Relaxed structures: Pm-3m NiAl(110) on P63/mmc K3P(10-10)

10 cells of NiAl(110) on 2 of K3P(10-10), with [001] along [1-210]; the film is strained by −1.3% and −1.3% in the plane and +0.8% along its normal. The learned potential PET-MAD placed the film on the substrate, for up to three pairs of terminations. DFT then relaxed up to 6 Å on each side of the interface, with the rest of the substrate held and the rest of the film rigid, and the same atoms of each slab alone.

The interface (60 Al, 60 K, 60 Ni and 20 P atoms), relaxed in r2SCAN+rVV10:
200
Lattice="5.6418 0 0 0 19.934 0 0 0 50.4" pbc="T T F"
K 2.826 7.478 6.502
K 2.826 17.445 6.502
K 5.64 0.736 8.03
K 5.637 4.244 8.021
K 5.64 10.703 8.03
K 5.637 14.211 8.021
P 5.631 7.471 8.272
P 5.631 17.438 8.272
P 2.815 2.488 9.65
P 2.815 12.455 9.65
K 2.814 5.769 9.821
K 2.818 9.175 9.828
K 2.814 15.737 9.821
K 2.818 19.142 9.828
K 5.638 2.49 11.321
K 5.638 12.457 11.321
K 0 7.466 11.486
K 0 17.433 11.486
K 2.821 0.808 13.056
K 2.821 4.175 13.056
P 2.821 7.475 13.056
K 2.821 10.775 13.056
K 2.821 14.142 13.056
P 2.821 17.442 13.056
P 0 2.492 14.684
K 0 5.792 14.684
K 0 9.159 14.684
P 0 12.459 14.684
K 0 15.759 14.684
K 0 19.126 14.684
K 2.821 2.492 16.313
K 2.821 7.475 16.313
K 2.821 12.459 16.313
K 2.821 17.442 16.313
K 0 0.808 17.941
K 0 4.175 17.941
P 0 7.475 17.941
K 0 10.775 17.941
K 0 14.142 17.941
P 0 17.442 17.941
P 2.821 2.492 19.57
K 2.821 5.792 19.57
K 2.821 9.159 19.57
P 2.821 12.459 19.57
K 2.821 15.759 19.57
K 2.821 19.126 19.57
K 0 2.492 21.199
K 0 7.475 21.199
K 0 12.459 21.199
K 0 17.442 21.199
K 2.821 0.808 22.827
K 2.821 4.175 22.827
P 2.821 7.475 22.827
K 2.821 10.775 22.827
K 2.821 14.142 22.827
P 2.821 17.442 22.827
P 0 2.492 24.456
K 0 5.792 24.456
K 0 9.159 24.456
P 0 12.459 24.456
K 0 15.759 24.456
K 0 19.126 24.456
K 2.824 2.308 26.036
K 2.84 12.598 26.036
K 2.817 7.481 26.299
K 2.801 17.438 26.377
K 5.638 4.204 27.572
K 0.042 10.737 27.577
P 5.612 17.448 27.657
P 5.635 7.473 27.82
K 0.009 0.691 27.999
K 0.048 14.257 27.986
P 2.827 2.552 29.115
P 2.895 12.387 29.112
K 2.799 5.742 29.981
K 2.94 9.205 29.985
K 2.942 15.404 30.453
K 2.853 19.465 30.45
K 0.007 3.052 30.777
K 0.087 11.895 30.775
Al 1.469 1.474 33.615
Al 4.285 1.472 33.622
Al 1.464 5.467 33.599
Al 4.291 5.468 33.596
Al 1.464 9.459 33.595
Al 4.292 9.459 33.598
Al 1.471 13.454 33.62
Al 4.286 13.452 33.618
Al 1.467 17.429 33.581
Al 4.288 17.431 33.582
Ni 2.878 3.473 33.74
Ni 0.057 7.463 33.732
Ni 2.878 7.463 33.724
Ni 2.877 11.454 33.74
Ni 0.056 15.438 33.74
Ni 0.058 19.422 33.74
Ni 0.056 3.471 33.802
Ni 0.058 11.455 33.801
Ni 2.879 15.443 33.766
Ni 2.877 19.418 33.765
Ni 0.057 1.486 35.728
Ni 2.877 1.478 35.719
Al 1.478 3.479 35.705
Al 4.277 3.478 35.705
Ni 0.056 5.47 35.719
Ni 2.878 5.476 35.713
Al 1.466 7.463 35.677
Al 4.289 7.463 35.677
Ni 2.878 9.45 35.713
Ni 0.057 9.456 35.719
Al 1.479 11.447 35.705
Al 4.277 11.447 35.705
Ni 0.057 13.44 35.728
Ni 2.878 13.448 35.719
Al 1.462 15.439 35.695
Al 4.294 15.439 35.696
Ni 0.057 17.43 35.701
Ni 2.878 17.43 35.713
Al 1.462 19.421 35.695
Al 4.293 19.421 35.695
Al 1.468 1.481 37.747
Al 4.287 1.481 37.746
Ni 0.057 3.476 37.738
Ni 2.878 3.476 37.739
Al 1.468 5.472 37.742
Al 4.287 5.472 37.742
Ni 0.057 7.463 37.721
Ni 2.878 7.463 37.726
Al 1.468 9.453 37.742
Al 4.288 9.453 37.742
Ni 0.057 11.449 37.738
Ni 2.878 11.449 37.739
Al 1.468 13.444 37.747
Al 4.287 13.444 37.747
Ni 0.057 15.437 37.734
Ni 2.878 15.439 37.732
Al 1.466 17.43 37.74
Al 4.29 17.43 37.74
Ni 0.057 19.423 37.734
Ni 2.878 19.421 37.732
Ni 0.057 1.482 39.786
Ni 2.878 1.482 39.786
Al 1.467 3.476 39.778
Al 4.288 3.476 39.778
Ni 0.057 5.469 39.786
Ni 2.878 5.469 39.786
Al 1.467 7.462 39.778
Al 4.288 7.462 39.778
Ni 0.057 9.456 39.786
Ni 2.878 9.456 39.786
Al 1.467 11.449 39.778
Al 4.288 11.449 39.778
Ni 0.057 13.442 39.786
Ni 2.878 13.442 39.786
Al 1.467 15.436 39.778
Al 4.288 15.436 39.778
Ni 0.057 17.429 39.786
Ni 2.878 17.429 39.786
Al 1.467 19.423 39.778
Al 4.288 19.423 39.778
Al 1.467 1.482 41.822
Al 4.287 1.482 41.822
Ni 0.056 3.475 41.77
Ni 2.877 3.475 41.77
Al 1.467 5.469 41.822
Al 4.287 5.469 41.822
Ni 0.056 7.462 41.77
Ni 2.877 7.462 41.77
Al 1.467 9.456 41.822
Al 4.287 9.456 41.822
Ni 0.056 11.449 41.77
Ni 2.877 11.449 41.77
Al 1.467 13.442 41.822
Al 4.287 13.442 41.822
Ni 0.056 15.435 41.77
Ni 2.877 15.435 41.77
Al 1.467 17.429 41.822
Al 4.287 17.429 41.822
Ni 0.056 19.422 41.77
Ni 2.877 19.422 41.77
Ni 0.057 1.484 43.759
Ni 2.878 1.484 43.759
Ni 0.057 5.471 43.759
Ni 2.878 5.471 43.759
Ni 0.057 9.458 43.759
Ni 2.878 9.458 43.759
Ni 0.057 13.445 43.759
Ni 2.878 13.445 43.759
Ni 0.057 17.431 43.759
Ni 2.878 17.431 43.759
Al 1.467 3.479 43.913
Al 4.288 3.479 43.913
Al 1.467 7.466 43.913
Al 4.288 7.466 43.913
Al 1.467 11.453 43.913
Al 4.288 11.453 43.913
Al 1.467 15.439 43.913
Al 4.288 15.439 43.913
Al 1.467 19.426 43.913
Al 4.288 19.426 43.913

The strained slab of Pm-3m NiAl(110) alone (60 Al and 60 Ni atoms), relaxed in r2SCAN+rVV10:
120
Lattice="5.6418 0 0 0 19.934 0 0 0 24" pbc="T T F"
Al 1.469 1.48 6.798
Al 4.29 1.48 6.798
Al 1.469 5.467 6.798
Al 4.29 5.467 6.798
Al 1.469 9.454 6.798
Al 4.29 9.454 6.798
Al 1.469 13.441 6.798
Al 4.29 13.441 6.798
Al 1.469 17.428 6.798
Al 4.29 17.428 6.798
Ni 0.059 3.474 7.012
Ni 2.88 3.474 7.012
Ni 0.059 7.461 7.012
Ni 2.88 7.461 7.012
Ni 0.059 11.447 7.012
Ni 2.88 11.447 7.012
Ni 0.059 15.434 7.012
Ni 2.88 15.434 7.012
Ni 0.059 19.421 7.012
Ni 2.88 19.421 7.012
Ni 0.059 1.48 8.946
Ni 2.88 1.48 8.946
Al 1.469 3.474 8.933
Al 4.29 3.474 8.933
Ni 0.059 5.467 8.946
Ni 2.88 5.467 8.946
Al 1.469 7.46 8.933
Al 4.29 7.46 8.933
Ni 0.059 9.454 8.946
Ni 2.88 9.454 8.946
Al 1.469 11.447 8.933
Al 4.29 11.447 8.933
Ni 0.059 13.44 8.946
Ni 2.88 13.44 8.946
Al 1.469 15.434 8.933
Al 4.29 15.434 8.933
Ni 0.059 17.427 8.946
Ni 2.88 17.427 8.946
Al 1.469 19.421 8.933
Al 4.29 19.421 8.933
Al 1.469 1.48 10.974
Al 4.29 1.48 10.974
Ni 0.059 3.474 10.964
Ni 2.88 3.474 10.964
Al 1.469 5.467 10.974
Al 4.29 5.467 10.974
Ni 0.059 7.46 10.964
Ni 2.88 7.46 10.964
Al 1.469 9.454 10.974
Al 4.29 9.454 10.974
Ni 0.059 11.447 10.964
Ni 2.88 11.447 10.964
Al 1.469 13.44 10.974
Al 4.29 13.44 10.974
Ni 0.059 15.434 10.964
Ni 2.88 15.434 10.964
Al 1.469 17.427 10.974
Al 4.29 17.427 10.974
Ni 0.059 19.421 10.964
Ni 2.88 19.421 10.964
Ni 0.059 1.48 13.018
Ni 2.88 1.48 13.018
Al 1.469 3.474 13.009
Al 4.29 3.474 13.009
Ni 0.059 5.467 13.018
Ni 2.88 5.467 13.018
Al 1.469 7.46 13.009
Al 4.29 7.46 13.009
Ni 0.059 9.454 13.018
Ni 2.88 9.454 13.018
Al 1.469 11.447 13.009
Al 4.29 11.447 13.009
Ni 0.059 13.441 13.018
Ni 2.88 13.441 13.018
Al 1.469 15.434 13.009
Al 4.29 15.434 13.009
Ni 0.059 17.427 13.018
Ni 2.88 17.427 13.018
Al 1.469 19.421 13.009
Al 4.29 19.421 13.009
Ni 0.058 3.473 15.002
Ni 2.879 3.473 15.002
Ni 0.058 7.46 15.002
Ni 2.879 7.46 15.002
Ni 0.058 11.447 15.002
Ni 2.879 11.447 15.002
Ni 0.058 15.434 15.002
Ni 2.879 15.434 15.002
Ni 0.058 19.42 15.002
Ni 2.879 19.42 15.002
Al 1.469 1.48 15.054
Al 4.29 1.48 15.054
Al 1.469 5.467 15.054
Al 4.29 5.467 15.054
Al 1.469 9.454 15.054
Al 4.29 9.454 15.054
Al 1.469 13.441 15.054
Al 4.29 13.441 15.054
Al 1.469 17.427 15.054
Al 4.29 17.427 15.054
Ni 0.059 1.482 16.991
Ni 2.88 1.482 16.991
Ni 0.059 5.469 16.991
Ni 2.88 5.469 16.991
Ni 0.059 9.456 16.991
Ni 2.88 9.456 16.991
Ni 0.059 13.443 16.991
Ni 2.88 13.443 16.991
Ni 0.059 17.43 16.991
Ni 2.88 17.43 16.991
Al 1.469 3.477 17.145
Al 4.29 3.477 17.145
Al 1.469 7.464 17.145
Al 4.29 7.464 17.145
Al 1.469 11.451 17.145
Al 4.29 11.451 17.145
Al 1.469 15.437 17.145
Al 4.29 15.437 17.145
Al 1.469 19.424 17.145
Al 4.29 19.424 17.145
